Relaxed structures from a DFT study of Sb on As's site at the antiphase boundary on (110) in GaAs (F-43m); after sliding sideways from the ideal structure

They can include metastable forms, forms that only their symmetry keeps from distorting, and reference structures, such as a clean host or a free molecule. Many lattices were held, and may come from another functional. Learned potentials proposed many of the starting structures, and made any amorphous part.

A periodic cell with the fault and a point defect at one site (107 As, 108 Ga and 1 Sb atoms), relaxed in r2SCAN:
216
Lattice="0 11.3437 0 -12.0318 0 0 0 0 36.1827" pbc="T T T"
Ga -10.026 2.997 0.929
As -8.02 4.416 0.937
As -4.01 4.406 0.935
As 0 4.416 0.937
Ga -6.01 8.676 0.948
Ga -2.009 8.677 0.947
As -8.02 10.089 0.941
As -4.01 10.096 0.938
As 0 10.09 0.94
Ga -6.018 2.995 0.952
Ga -2.002 2.995 0.952
Ga -10.026 8.673 0.953
Ga -8.018 0.16 2.943
Ga -4.009 0.155 2.947
Ga 0 0.16 2.942
As -10.025 1.581 2.936
Ga -8.01 5.85 2.926
Ga -4.009 5.818 2.933
Ga -0.01 5.85 2.926
As -6.014 1.576 2.968
As -2.005 1.576 2.968
As -6 7.249 2.951
As -2.019 7.25 2.951
As -10.026 7.253 2.964
Ga -10.025 3.093 4.874
As -4.009 4.426 4.946
As -8.002 4.458 4.928
As -0.017 4.458 4.928
As -8.003 10.072 4.93
As -0.015 10.073 4.929
Ga -6.016 3.017 4.966
Ga -2.003 3.016 4.967
Ga -10.025 8.681 4.975
Ga -6.003 8.667 4.962
Ga -2.016 8.668 4.962
As -4.01 10.096 4.952
Sb -10.026 1.482 6.941
As -5.992 1.499 6.941
As -2.03 1.499 6.942
As -10.027 7.165 6.945
As -6.013 7.159 6.948
As -2.007 7.159 6.947
Ga -7.909 11.301 7.048
Ga -0.111 11.302 7.047
Ga -4.011 0.038 7.054
Ga -12.03 5.706 7.052
Ga -8.023 5.707 7.052
Ga -4.01 5.701 7.051
Ga -4.011 4.204 8.947
Ga -4.011 9.876 8.947
Ga -8.013 4.232 8.969
Ga -0.01 4.23 8.97
As -10.026 8.427 9.047
Ga -7.992 9.849 8.96
Ga -0.03 9.848 8.959
As -6.02 2.751 9.052
As -2.003 2.75 9.052
As -5.997 8.397 9.068
As -2.025 8.397 9.067
As -10.027 2.821 9.173
Ga -6.017 1.231 11.022
Ga -2.006 1.23 11.022
Ga -10.028 6.913 11.023
Ga -6 6.899 11.043
Ga -2.023 6.898 11.043
As -8.023 11.165 11.042
As -4.012 11.164 11.046
As 0 11.164 11.041
Ga -10.028 1.237 11.066
As -8.013 5.511 11.063
As -4.012 5.473 11.057
As -0.011 5.511 11.063
As -6.02 2.67 13.024
As -2.003 2.669 13.025
As -10.027 8.351 13.025
As -6.012 8.353 13.031
As -2.011 8.352 13.031
Ga -8.021 9.767 13.049
Ga -0.002 9.766 13.048
As -10.027 2.676 13.057
Ga -8.022 4.093 13.057
Ga -4.011 4.079 13.059
Ga -0.002 4.093 13.056
Ga -4.011 9.772 13.057
Ga -6.019 1.256 15.04
Ga -2.003 1.256 15.041
As -4.011 5.51 15.05
Ga -10.028 6.929 15.037
Ga -6.015 6.929 15.04
Ga -2.007 6.929 15.041
Ga -10.027 1.256 15.06
As -8.021 5.514 15.052
As -0.002 5.513 15.052
As -8.022 11.182 15.052
As -4.011 11.188 15.053
As 0 11.181 15.051
As -6.018 2.677 17.048
As -2.005 2.677 17.049
Ga -4.011 4.094 17.049
As -10.028 8.347 17.049
Ga -8.022 9.763 17.049
Ga -4.011 9.766 17.05
Ga -0.002 9.763 17.049
As -10.027 2.678 17.062
Ga -8.022 4.096 17.051
Ga -0.001 4.095 17.051
As -6.016 8.347 17.05
As -2.008 8.347 17.051
As -8.022 5.515 19.049
As -4.012 5.512 19.048
As -0.002 5.514 19.049
As -8.022 11.184 19.047
As -4.012 11.186 19.047
As -0.001 11.184 19.047
Ga -10.028 1.257 19.066
Ga -6.018 1.258 19.058
Ga -2.006 1.258 19.059
Ga -10.028 6.93 19.059
Ga -6.016 6.93 19.06
Ga -2.007 6.93 19.061
Ga -8.022 4.095 21.044
Ga -4.012 4.094 21.044
Ga -0.002 4.094 21.045
Ga -8.022 9.767 21.043
Ga -4.012 9.767 21.044
Ga -0.002 9.766 21.044
As -10.028 2.678 21.075
As -6.017 2.677 21.071
As -2.007 2.678 21.071
As -6.017 8.35 21.072
As -2.007 8.35 21.072
As -10.027 8.35 21.071
As -8.022 5.499 23.045
As -4.012 5.498 23.045
As -0.002 5.499 23.045
As -8.023 11.17 23.045
As -4.012 11.17 23.045
As -0.001 11.17 23.045
Ga -10.028 1.237 23.072
Ga -6.017 1.237 23.07
Ga -2.006 1.237 23.07
Ga -10.028 6.909 23.069
Ga -6.017 6.908 23.07
Ga -2.007 6.909 23.07
As -10.027 2.758 25.035
As -6.017 2.758 25.035
As -2.007 2.758 25.035
As -10.027 8.43 25.035
As -6.017 8.43 25.035
As -2.007 8.43 25.036
Ga -8.022 4.214 25.141
Ga -4.012 4.214 25.142
Ga -0.001 4.213 25.141
Ga -8.022 9.885 25.141
Ga -4.012 9.886 25.142
Ga -0.001 9.885 25.141
Ga -8.022 0.043 27.031
Ga -4.012 0.043 27.032
Ga -0.001 0.042 27.031
Ga -8.022 5.715 27.031
Ga -4.012 5.715 27.032
Ga -0.001 5.715 27.031
As -10.028 1.498 27.137
As -6.017 1.498 27.137
As -2.006 1.498 27.137
As -10.028 7.17 27.138
As -6.017 7.17 27.137
As -2.007 7.17 27.138
Ga -10.027 3.02 29.1
Ga -6.017 3.019 29.103
Ga -2.006 3.019 29.103
As -8.022 4.43 29.127
As -4.012 4.43 29.128
As -0.001 4.43 29.127
Ga -10.027 8.692 29.103
Ga -6.016 8.691 29.102
Ga -2.007 8.692 29.103
As -8.022 10.102 29.128
As -4.012 10.102 29.128
As -0.001 10.101 29.127
Ga -8.022 0.162 31.128
Ga -4.011 0.163 31.129
Ga -0.001 0.161 31.128
As -10.027 1.578 31.097
As -6.017 1.579 31.102
As -2.006 1.579 31.102
Ga -8.021 5.835 31.128
Ga -4.011 5.834 31.128
Ga -0.001 5.835 31.127
As -10.027 7.251 31.102
As -6.016 7.251 31.101
As -2.007 7.251 31.101
Ga -10.026 3.001 33.104
Ga -6.017 3 33.112
Ga -2.004 3.001 33.113
As -8.021 4.417 33.124
As -4.011 4.416 33.126
As 0 4.417 33.124
Ga -10.027 8.67 33.114
Ga -6.015 8.67 33.112
Ga -2.007 8.671 33.112
As -8.021 10.086 33.125
As -4.011 10.088 33.126
As -0.001 10.086 33.125
Ga -8.021 0.161 35.122
Ga -4.01 0.168 35.122
Ga 0 0.162 35.122
As -10.026 1.579 35.108
As -6.018 1.581 35.122
As -2.003 1.581 35.122
Ga -8.02 5.835 35.123
Ga -4.01 5.834 35.125
Ga 0 5.836 35.123
As -10.026 7.253 35.126
As -6.014 7.253 35.123
As -2.006 7.253 35.123

A periodic cell with the fault and a point defect at one site (107 As, 108 Ga and 1 Sb atoms), relaxed in r2SCAN:
216
Lattice="0 11.3437 0 -12.0318 0 0 0 0 36.1827" pbc="T T T"
As -8.021 4.413 0.944
As -4.012 4.413 0.944
As -0.001 4.415 0.907
Ga -10.015 8.686 0.94
Ga -6.017 8.651 0.946
Ga -2.018 8.685 0.94
As -8.005 10.084 0.924
As -4.028 10.083 0.924
As -0.001 10.088 0.94
Ga -10.024 2.996 0.956
Ga -6.017 2.994 0.959
Ga -2.009 2.996 0.956
Ga -0.001 5.905 2.841
Ga -8.009 0.137 2.931
Ga -4.025 0.137 2.93
Ga -0.001 0.154 2.946
Ga -8.025 5.828 2.943
Ga -4.009 5.827 2.942
As -10.008 1.548 2.954
As -2.026 1.548 2.955
As -6.017 1.572 2.972
As -6.017 7.243 2.971
As -10.011 7.278 2.951
As -2.023 7.277 2.951
Ga -9.927 2.933 4.981
Ga -2.107 2.934 4.981
Ga -6.016 3.017 4.974
As -8.002 4.427 4.952
As -4.031 4.428 4.953
Sb -0.001 4.431 4.962
Ga -10.026 8.688 4.978
Ga -6.017 8.678 4.977
Ga -2.007 8.689 4.978
As -8.017 10.095 4.951
As -4.016 10.095 4.951
As 0 10.096 4.951
As -6.016 1.494 6.946
As -10.004 1.456 6.965
As -2.028 1.456 6.966
As -10.016 7.193 6.974
As -6.016 7.161 6.952
As -2.016 7.192 6.974
Ga -8 0.013 7.067
Ga -4.033 0.013 7.067
Ga 0 0.027 7.054
Ga -8.025 5.707 7.057
Ga -4.008 5.707 7.058
Ga 0 5.795 7.169
Ga -8.021 4.207 8.949
Ga -4.011 4.207 8.949
As -10.026 2.752 9.05
As -2.006 2.752 9.05
Ga 0 4.216 8.982
Ga -8 9.878 8.968
Ga -4.032 9.878 8.968
Ga 0 9.885 8.957
As -6.016 2.752 9.052
As -10.013 8.447 9.077
As -6.016 8.404 9.068
As -2.018 8.446 9.076
Ga -10.026 1.239 11.023
Ga -6.016 1.243 11.03
Ga -2.006 1.239 11.023
As -8.025 5.488 11.05
As -4.006 5.488 11.05
Ga -10.026 6.906 11.029
Ga -6.016 6.89 11.032
Ga -2.006 6.906 11.029
As 0 11.174 11.05
As 0 5.494 11.078
As -8.017 11.176 11.055
As -4.015 11.175 11.054
As -10.027 2.674 13.028
As -6.016 2.681 13.029
As -2.004 2.674 13.028
As -10.026 8.349 13.027
As -6.016 8.346 13.023
As -2.006 8.349 13.027
Ga -8.024 4.092 13.056
Ga -4.007 4.092 13.056
Ga 0 4.092 13.072
Ga -8.02 9.766 13.053
Ga -4.012 9.766 13.052
Ga 0 9.766 13.05
Ga -10.027 1.255 15.039
Ga -6.016 1.258 15.038
Ga -2.006 1.255 15.039
As -8.022 5.514 15.05
Ga -10.027 6.932 15.041
Ga -6.016 6.93 15.038
Ga -2.006 6.932 15.04
As 0 11.183 15.049
As -4.01 5.514 15.05
As 0 5.515 15.062
As -8.021 11.183 15.051
As -4.012 11.183 15.051
As -10.027 2.677 17.048
As -6.017 2.678 17.047
As -2.006 2.676 17.048
Ga -8.023 4.095 17.048
Ga -4.011 4.095 17.048
As -6.017 8.349 17.047
As -2.006 8.35 17.05
As -10.027 8.35 17.05
Ga -0.001 9.767 17.049
Ga -0.001 4.095 17.055
Ga -8.021 9.767 17.05
Ga -4.012 9.767 17.05
As -8.022 5.515 19.045
As -4.011 5.515 19.045
As -0.001 5.515 19.05
As -8.021 11.188 19.046
As -4.012 11.187 19.046
As -0.001 11.187 19.045
Ga -10.027 1.26 19.058
Ga -6.017 1.261 19.057
Ga -2.006 1.26 19.058
Ga -10.028 6.932 19.059
Ga -6.017 6.931 19.057
Ga -2.006 6.932 19.059
Ga -8.022 4.097 21.042
Ga -4.012 4.097 21.042
Ga -0.001 4.096 21.045
Ga -8.022 9.769 21.042
Ga -4.012 9.769 21.042
Ga -0.001 9.769 21.042
As -10.027 2.68 21.07
As -6.017 2.68 21.069
As -2.007 2.68 21.07
As -10.027 8.353 21.07
As -6.017 8.351 21.069
As -2.006 8.353 21.07
As -8.022 5.5 23.044
As -4.011 5.5 23.044
As -0.001 5.501 23.043
As -8.022 11.172 23.044
As -4.012 11.172 23.044
As -0.001 11.173 23.043
Ga -10.027 1.239 23.068
Ga -6.017 1.239 23.068
Ga -2.007 1.239 23.068
Ga -10.027 6.911 23.068
Ga -6.017 6.91 23.068
Ga -2.006 6.911 23.068
As -10.027 2.759 25.034
As -6.017 2.76 25.033
As -2.006 2.759 25.034
As -10.027 8.432 25.034
As -6.017 8.431 25.034
As -2.007 8.432 25.034
Ga -8.022 4.215 25.14
Ga -4.011 4.215 25.14
Ga -0.001 4.214 25.138
Ga -8.021 9.887 25.14
Ga -4.012 9.887 25.14
Ga -0.001 9.887 25.139
Ga -8.021 0.044 27.03
Ga -4.012 0.044 27.03
Ga -0.001 0.044 27.03
Ga -8.022 5.715 27.03
Ga -4.011 5.715 27.031
Ga -0.001 5.716 27.026
As -10.027 1.499 27.136
As -6.016 1.5 27.135
As -2.006 1.499 27.136
As -10.027 7.171 27.135
As -6.016 7.17 27.135
As -2.006 7.171 27.135
Ga -10.027 3.019 29.102
Ga -6.016 3.02 29.102
Ga -2.006 3.019 29.102
As -8.022 4.43 29.127
As -4.01 4.43 29.127
As 0 4.429 29.119
Ga -10.026 8.692 29.101
Ga -6.016 8.69 29.101
Ga -2.006 8.692 29.101
As -8.021 10.101 29.125
As -4.012 10.101 29.125
As 0 10.101 29.126
Ga -8.02 0.16 31.126
Ga -4.012 0.16 31.126
Ga 0 0.159 31.128
As -10.026 1.575 31.1
As -6.016 1.578 31.1
As -2.006 1.575 31.1
Ga -8.022 5.834 31.127
Ga -4.01 5.834 31.128
Ga 0 5.834 31.116
As -6.016 7.249 31.1
As -10.027 7.251 31.099
As -2.005 7.251 31.099
Ga -10.027 2.996 33.111
Ga -6.016 3.002 33.109
Ga -2.005 2.995 33.111
As -8.024 4.414 33.123
As -4.008 4.414 33.123
As -0.001 4.412 33.106
Ga -10.026 8.67 33.112
Ga -6.016 8.668 33.113
Ga -2.007 8.67 33.112
As -8.02 10.087 33.124
As -4.012 10.086 33.124
As 0 10.086 33.127
Ga -8.016 0.168 35.118
Ga -4.017 0.168 35.118
Ga 0 0.164 35.125
As -10.026 1.581 35.125
As -6.016 1.59 35.12
As -2.007 1.58 35.125
Ga -8.025 5.829 35.123
Ga -4.008 5.829 35.123
Ga -0.001 5.831 35.097
As -6.016 7.24 35.118
As -10.028 7.251 35.122
As -2.005 7.251 35.122

A periodic cell with the fault and a point defect at one site (107 As, 108 Ga and 1 Sb atoms), relaxed in r2SCAN:
216
Lattice="0 11.3437 0 -12.0318 0 0 0 0 36.1827" pbc="T T T"
Ga -10.027 3.069 0.855
As -8.003 4.439 0.927
As -4.011 4.407 0.944
As -0.018 4.44 0.927
Ga -6.001 8.644 0.944
Ga -2.021 8.644 0.944
As -8.002 10.052 0.926
As -4.011 10.081 0.946
As -0.02 10.053 0.926
Ga -6.017 2.991 0.955
Ga -2.004 2.991 0.956
Ga -10.027 8.66 0.958
Ga -7.919 0.072 2.948
Ga -0.101 0.073 2.949
Ga -8.02 5.832 2.947
Ga -4.01 5.82 2.948
Ga -0.001 5.833 2.948
Ga -4.011 0.155 2.95
Sb -10.026 1.572 2.981
As -5.996 1.575 2.976
As -2.026 1.574 2.976
As -10.027 7.247 2.976
As -6.01 7.242 2.974
As -2.011 7.244 2.974
Ga -6.017 3.012 4.985
Ga -2.004 3.013 4.984
As -4.011 4.423 4.957
As -8.002 4.457 4.974
As -0.02 4.458 4.974
Ga -10.027 8.681 4.982
Ga -6.003 8.662 4.995
Ga -2.02 8.663 4.996
As -8.001 10.066 4.975
As -4.012 10.093 4.956
As -0.021 10.066 4.975
Ga -10.027 3.096 5.09
As -10.028 1.51 6.982
As -6.015 1.494 6.953
As -2.008 1.494 6.952
As -10.027 7.168 6.958
As -6.004 7.162 6.972
As -2.02 7.162 6.972
Ga -8.021 0.044 7.055
Ga -4.011 0.035 7.054
Ga -0.002 0.042 7.055
Ga -8.012 5.725 7.073
Ga -4.012 5.692 7.067
Ga -0.011 5.725 7.074
Ga -8.025 4.212 8.956
Ga -4.012 4.198 8.956
Ga 0.001 4.211 8.957
Ga -8.025 9.889 8.95
Ga -4.012 9.892 8.956
Ga 0.001 9.887 8.951
As -10.028 2.756 9.087
As -6.021 2.751 9.058
As -2.003 2.751 9.058
As -10.027 8.431 9.058
As -6.014 8.436 9.063
As -2.01 8.436 9.063
Ga -10.028 1.234 11.044
Ga -6.019 1.235 11.027
Ga -2.004 1.235 11.027
As -4.012 5.497 11.046
Ga -10.028 6.909 11.025
Ga -6.016 6.911 11.026
Ga -2.008 6.911 11.026
As -8.021 5.5 11.051
As -0.003 5.5 11.051
As -8.023 11.168 11.052
As -4.012 11.173 11.052
As -0.001 11.168 11.052
As -10.028 2.681 13.034
As -6.017 2.679 13.024
As -2.006 2.679 13.024
Ga -4.012 4.096 13.05
As -10.028 8.349 13.025
As -6.016 8.349 13.026
As -2.008 8.349 13.026
Ga -8.021 4.097 13.053
Ga -0.002 4.098 13.053
Ga -8.022 9.764 13.053
Ga -4.012 9.767 13.052
Ga -0.002 9.765 13.052
Ga -10.028 1.259 15.042
Ga -6.017 1.259 15.036
Ga -2.006 1.26 15.037
As -4.011 5.513 15.048
Ga -10.027 6.931 15.037
Ga -6.016 6.93 15.038
Ga -2.007 6.931 15.038
As -8.022 11.186 15.048
As -4.011 11.187 15.048
As -0.001 11.185 15.048
As -8.022 5.515 15.05
As -0.001 5.515 15.05
As -6.016 2.678 17.046
As -2.005 2.677 17.047
Ga -8.022 4.095 17.048
Ga -4.01 4.095 17.046
Ga -0.001 4.095 17.047
As -10.027 8.35 17.047
As -2.006 8.349 17.047
As -6.016 8.35 17.046
Ga -8.022 9.767 17.046
Ga -4.011 9.768 17.047
Ga -0.001 9.767 17.046
As -10.027 2.678 17.05
As -8.021 5.515 19.044
As -4.011 5.514 19.044
As 0 5.514 19.044
As -8.021 11.186 19.044
As -4.011 11.186 19.044
As 0 11.185 19.044
Ga -10.027 1.259 19.058
Ga -6.016 1.259 19.055
Ga -2.005 1.259 19.056
Ga -10.027 6.931 19.056
Ga -6.016 6.931 19.055
Ga -2.006 6.931 19.057
Ga -8.021 4.096 21.04
Ga -4.011 4.095 21.04
Ga 0 4.096 21.04
Ga -8.021 9.767 21.04
Ga -4.011 9.767 21.04
Ga 0 9.767 21.04
As -10.026 2.679 21.068
As -6.016 2.678 21.067
As -2.005 2.679 21.068
As -6.016 8.35 21.068
As -10.026 8.35 21.068
As -2.006 8.35 21.068
As -8.021 5.499 23.042
As -4.01 5.498 23.042
As 0 5.499 23.041
As -8.021 11.17 23.041
As -4.01 11.17 23.042
As 0 11.17 23.041
Ga -10.026 1.237 23.065
Ga -6.016 1.236 23.065
Ga -2.005 1.237 23.066
Ga -10.026 6.909 23.067
Ga -6.015 6.908 23.066
Ga -2.005 6.909 23.066
As -10.026 2.758 25.028
As -6.016 2.757 25.031
As -2.005 2.758 25.032
As -10.026 8.43 25.032
As -6.015 8.43 25.031
As -2.006 8.43 25.032
Ga -8.021 4.213 25.138
Ga -4.011 4.213 25.138
Ga 0 4.213 25.137
Ga -8.02 9.885 25.138
Ga -4.011 9.886 25.138
Ga 0 9.885 25.137
Ga -8.021 0.042 27.028
Ga -4.011 0.043 27.028
Ga 0 0.042 27.027
Ga -8.021 5.715 27.027
Ga -4.01 5.714 27.028
Ga 0 5.715 27.026
As -10.026 1.497 27.129
As -6.016 1.498 27.134
As -2.005 1.498 27.135
As -10.026 7.169 27.134
As -6.015 7.169 27.133
As -2.006 7.169 27.133
Ga -10.026 3.021 29.09
Ga -6.017 3.02 29.099
Ga -2.004 3.02 29.1
As -8.021 4.431 29.123
As -4.011 4.429 29.125
As 0 4.431 29.123
Ga -10.026 8.69 29.101
Ga -6.015 8.69 29.098
Ga -2.006 8.69 29.098
As -8.02 10.099 29.123
As -4.011 10.102 29.125
As 0 10.099 29.123
Ga -8.021 0.158 31.124
Ga -4.011 0.165 31.124
Ga 0 0.159 31.124
As -10.026 1.575 31.081
As -6.018 1.577 31.097
As -2.004 1.577 31.097
Ga -8.021 5.833 31.126
Ga -4.011 5.832 31.127
Ga -0.001 5.834 31.125
As -6.015 7.25 31.098
As -10.027 7.251 31.101
As -2.007 7.25 31.097
Ga -10.027 2.995 33.086
Ga -6.019 2.992 33.111
Ga -2.002 2.993 33.111
As -8.021 4.413 33.121
As -4.011 4.402 33.118
As 0 4.414 33.12
Ga -10.027 8.671 33.114
Ga -6.012 8.674 33.106
Ga -2.01 8.675 33.106
As -8.02 10.087 33.125
As -4.011 10.094 33.122
As -0.001 10.087 33.124
Ga -8.019 0.159 35.127
Ga -4.011 0.156 35.13
Ga -0.003 0.16 35.127
As -10.027 1.58 35.09
As -6.015 1.576 35.125
As -2.006 1.577 35.126
Ga -8.009 5.846 35.112
Ga -4.01 5.813 35.116
Ga -0.012 5.847 35.111
As -6 7.246 35.107
As -2.021 7.247 35.107
As -10.026 7.251 35.122

A periodic cell with the fault and a point defect at one site (107 As, 108 Ga and 1 Sb atoms), relaxed in r2SCAN:
216
Lattice="0 11.3437 0 -12.0318 0 0 0 0 36.1827" pbc="T T T"
As -8.019 10.081 0.95
Ga -9.929 2.912 0.964
Ga -2.106 2.913 0.964
Ga -6.017 2.995 0.963
As -8.003 4.411 0.95
As -4.032 4.412 0.95
Sb -0.002 4.413 0.951
Ga -10.028 8.668 0.962
Ga -6.018 8.658 0.962
Ga -2.007 8.669 0.962
As -4.017 10.081 0.95
As -0.002 10.084 0.95
Ga -8.007 0.135 2.967
Ga -4.026 0.135 2.967
Ga -0.001 0.153 2.953
As -10.007 1.545 3
As -2.026 1.545 3
As -6.017 1.573 2.979
Ga -8.024 5.826 2.956
Ga -4.009 5.826 2.956
As -6.017 7.242 2.98
As -10.008 7.278 3.001
As -2.025 7.278 3.001
Ga -0.001 5.909 3.059
Ga -10.024 3.018 4.983
Ga -6.016 3.013 4.981
Ga -2.008 3.018 4.983
As -8.02 4.427 4.959
As -4.011 4.427 4.959
As 0 4.431 4.996
Ga -10.013 8.707 5
Ga -6.016 8.668 4.994
Ga -2.019 8.706 5
As -8.002 10.097 4.978
As -4.029 10.097 4.978
As 0 10.101 4.962
As -10.025 1.498 6.953
As -6.015 1.505 6.959
As -2.004 1.498 6.953
As -10.027 7.171 6.957
As -6.015 7.155 6.96
As -2.003 7.17 6.957
Ga -12.031 0.043 7.058
Ga -8.015 0.048 7.066
Ga -4.015 0.048 7.066
Ga -12.031 5.713 7.089
Ga -8.025 5.709 7.06
Ga -4.004 5.709 7.06
Ga -12.03 4.211 8.97
Ga -8.023 4.212 8.952
Ga -4.005 4.212 8.953
Ga -12.03 9.885 8.95
Ga -8.018 9.886 8.952
Ga -4.009 9.885 8.952
As -10.025 2.754 9.059
As -6.014 2.763 9.061
As -2.003 2.754 9.059
As -10.024 8.43 9.059
As -6.014 8.427 9.056
As -2.004 8.43 9.059
Ga -10.024 1.235 11.024
Ga -6.013 1.238 11.024
Ga -2.003 1.234 11.024
As -8.02 5.499 11.048
As -4.007 5.499 11.048
Ga -10.024 6.91 11.025
Ga -6.013 6.908 11.023
Ga -2.003 6.91 11.025
As -12.029 11.169 11.048
As -8.018 11.17 11.05
As -4.009 11.169 11.05
As -12.029 5.5 11.06
As -10.024 2.677 13.023
As -6.013 2.679 13.023
As -2.002 2.677 13.023
Ga -8.019 4.095 13.049
Ga -4.007 4.095 13.049
As -6.013 8.349 13.023
As -10.023 8.351 13.024
As -2.003 8.351 13.024
Ga -12.029 9.767 13.05
Ga -12.029 4.094 13.056
Ga -8.017 9.767 13.051
Ga -4.009 9.766 13.051
Ga -10.023 1.259 15.035
Ga -6.013 1.259 15.034
Ga -2.003 1.259 15.035
As -8.019 5.513 15.046
As -4.007 5.513 15.046
Ga -10.024 6.931 15.036
Ga -6.013 6.929 15.034
Ga -2.002 6.931 15.036
As -12.029 11.186 15.047
As -8.018 11.186 15.047
As -4.008 11.186 15.047
As -12.029 5.514 15.051
As -10.024 2.677 17.045
As -6.013 2.678 17.044
As -2.003 2.677 17.045
Ga -12.029 4.095 17.046
Ga -8.019 4.095 17.044
Ga -4.007 4.095 17.044
As -10.024 8.349 17.045
As -6.013 8.349 17.044
As -2.003 8.349 17.045
Ga -12.029 9.767 17.044
Ga -8.019 9.767 17.045
Ga -4.008 9.767 17.045
As -12.03 5.514 19.042
As -8.019 5.514 19.042
As -4.009 5.514 19.042
As -12.03 11.186 19.042
As -8.019 11.185 19.042
As -4.009 11.185 19.042
Ga -10.025 1.258 19.054
Ga -6.014 1.259 19.053
Ga -2.004 1.258 19.054
Ga -10.025 6.931 19.054
Ga -6.014 6.93 19.053
Ga -2.003 6.931 19.054
Ga -8.02 4.094 21.038
Ga -4.01 4.094 21.038
Ga 0.001 4.095 21.037
Ga -8.02 9.766 21.038
Ga -4.01 9.766 21.038
Ga 0.001 9.767 21.039
As -10.026 2.678 21.066
As -6.015 2.678 21.065
As -2.004 2.678 21.066
As -6.015 8.349 21.065
As -10.026 8.35 21.066
As -2.005 8.35 21.066
As -8.022 5.497 23.04
As -4.01 5.497 23.04
As 0 5.499 23.036
As -8.021 11.17 23.039
As -4.011 11.17 23.039
As 0 11.171 23.04
Ga -10.026 1.237 23.064
Ga -6.016 1.237 23.063
Ga -2.006 1.237 23.064
Ga -10.026 6.909 23.064
Ga -6.016 6.907 23.064
Ga -2.006 6.909 23.063
As -10.027 2.757 25.031
As -6.017 2.758 25.029
As -2.007 2.757 25.031
As -10.027 8.43 25.028
As -6.017 8.428 25.029
As -2.007 8.43 25.028
Ga -8.022 4.213 25.137
Ga -4.012 4.213 25.137
Ga -0.001 4.213 25.13
Ga -8.021 9.885 25.135
Ga -4.013 9.885 25.135
Ga -0.001 9.884 25.135
Ga -8.022 0.041 27.025
Ga -4.014 0.041 27.025
Ga -0.002 0.039 27.027
Ga -8.024 5.715 27.026
Ga -4.012 5.715 27.026
Ga -0.002 5.717 27.014
As -10.028 1.495 27.132
As -6.018 1.498 27.132
As -2.008 1.495 27.132
As -10.029 7.171 27.131
As -6.018 7.169 27.132
As -2.007 7.171 27.131
Ga -10.029 3.016 29.097
Ga -6.019 3.023 29.095
Ga -2.008 3.016 29.097
As -8.027 4.428 29.121
As -4.011 4.428 29.121
As -0.003 4.426 29.104
Ga -10.028 8.691 29.098
Ga -6.018 8.689 29.099
Ga -2.009 8.691 29.098
As -8.023 10.101 29.122
As -4.014 10.101 29.122
As -0.003 10.101 29.126
Ga -8.019 0.167 31.119
Ga -4.019 0.167 31.12
Ga -0.003 0.162 31.127
As -10.029 1.579 31.1
As -6.019 1.587 31.096
As -2.009 1.579 31.1
Ga -8.027 5.827 31.124
Ga -4.011 5.827 31.124
Ga -0.003 5.829 31.098
As -10.03 7.249 31.096
As -6.019 7.237 31.092
As -2.008 7.249 31.096
Ga -10.026 2.996 33.116
Ga -6.019 2.992 33.118
Ga -2.012 2.996 33.116
As -8.023 4.412 33.127
As -4.015 4.412 33.127
As -0.003 4.414 33.09
Ga -6.019 8.65 33.104
Ga -10.016 8.685 33.099
Ga -2.021 8.685 33.099
As -8.007 10.083 33.108
As -4.031 10.083 33.108
As -0.003 10.087 33.123
Ga -0.002 5.908 35.023
Ga -8.01 0.137 35.115
Ga -4.027 0.137 35.115
Ga -0.002 0.154 35.129
As -10.009 1.548 35.112
As -2.028 1.548 35.112
As -6.018 1.574 35.131
Ga -8.025 5.828 35.126
Ga -4.011 5.828 35.126
As -6.018 7.245 35.128
As -10.011 7.279 35.108
As -2.025 7.279 35.108
